Relaxed structures: Cmcm Y3Ge4(001) on Fm-3m YH2(111)

6 cells of Y3Ge4(001) on 12 of YH2(111), with [010] along [01-1]; the film is strained by +4.2% and +3.6% in the plane and −2.4% along its normal. The learned potential PET-MAD placed the film on the substrate, for up to three pairs of terminations. DFT then relaxed up to 6 Å on each side of the interface, with the rest of the substrate held and the rest of the film rigid, and the same atoms of each slab alone.

The strained slab of Cmcm Y3Ge4(001) alone (48 Ge and 36 Y atoms), relaxed in r2SCAN+rVV10:
84
Lattice="-5.5065 -9.5376 0 11.013 -6.3584 0 0 0 25.6" pbc="T T F"
Ge 2.952 -12.699 6.715
Ge -0.719 -10.579 6.715
Ge 7.541 -8.99 6.715
Ge -4.39 -8.46 6.715
Ge 3.87 -6.87 6.715
Ge 0.199 -4.751 6.715
Y 4.663 -9.735 6.777
Y 0.992 -7.615 6.777
Y 9.252 -6.026 6.777
Y -2.679 -5.496 6.777
Y 5.581 -3.906 6.777
Y 1.91 -1.787 6.777
Y 5.234 -12.985 8.749
Y 1.563 -10.866 8.749
Ge 6.748 -10.363 8.727
Y -2.108 -8.746 8.749
Ge 3.077 -8.243 8.727
Y 6.152 -7.157 8.749
Ge -0.594 -6.124 8.727
Y 2.481 -5.037 8.749
Ge 7.666 -4.534 8.727
Y -1.19 -2.918 8.749
Ge 3.994 -2.415 8.727
Ge 0.323 -0.295 8.727
Ge 3.015 -12.592 10.734
Ge -0.656 -10.473 10.734
Ge 7.603 -8.883 10.734
Ge -4.327 -8.353 10.734
Ge 3.932 -6.763 10.734
Ge 0.261 -4.644 10.734
Y 4.617 -9.817 10.851
Y 0.946 -7.697 10.851
Y 9.206 -6.108 10.851
Y -2.725 -5.578 10.851
Y 5.535 -3.988 10.851
Y 1.864 -1.869 10.851
Ge 5.521 -12.499 12.211
Ge 1.85 -10.38 12.211
Ge -1.821 -8.261 12.211
Ge 6.439 -6.671 12.211
Ge 2.768 -4.551 12.211
Ge -0.903 -2.432 12.211
Y 2.764 -13.01 13.584
Y -0.908 -10.891 13.584
Y 7.352 -9.301 13.584
Y -4.579 -8.771 13.584
Y 3.681 -7.182 13.584
Y 0.01 -5.062 13.584
Ge 4.366 -10.253 13.717
Ge 0.695 -8.134 13.717
Ge 8.955 -6.544 13.717
Ge -2.976 -6.014 13.717
Ge 5.284 -4.425 13.717
Ge 1.613 -2.305 13.717
Y 5.793 -12.015 15.6
Y 2.122 -9.896 15.6
Y -1.549 -7.776 15.6
Y 6.711 -6.186 15.6
Y 3.04 -4.067 15.6
Y -0.631 -1.948 15.6
Ge 4.318 -14.564 15.728
Ge 0.647 -12.444 15.728
Ge -3.024 -10.325 15.728
Ge 5.235 -8.736 15.728
Ge 1.564 -6.616 15.728
Ge -2.107 -4.497 15.728
Ge 4.356 -10.259 17.604
Ge 0.685 -8.14 17.604
Ge 8.945 -6.55 17.604
Ge -2.986 -6.021 17.604
Ge 5.274 -4.431 17.604
Ge 1.603 -2.311 17.604
Y 2.791 -12.969 17.772
Y -0.88 -10.85 17.772
Y 7.38 -9.26 17.772
Y -4.551 -8.73 17.772
Y 3.709 -7.141 17.772
Y 0.038 -5.021 17.772
Ge 5.862 -11.887 18.883
Ge 2.191 -9.767 18.883
Ge -1.48 -7.648 18.883
Ge 6.78 -6.058 18.883
Ge 3.109 -3.939 18.883
Ge -0.562 -1.819 18.883
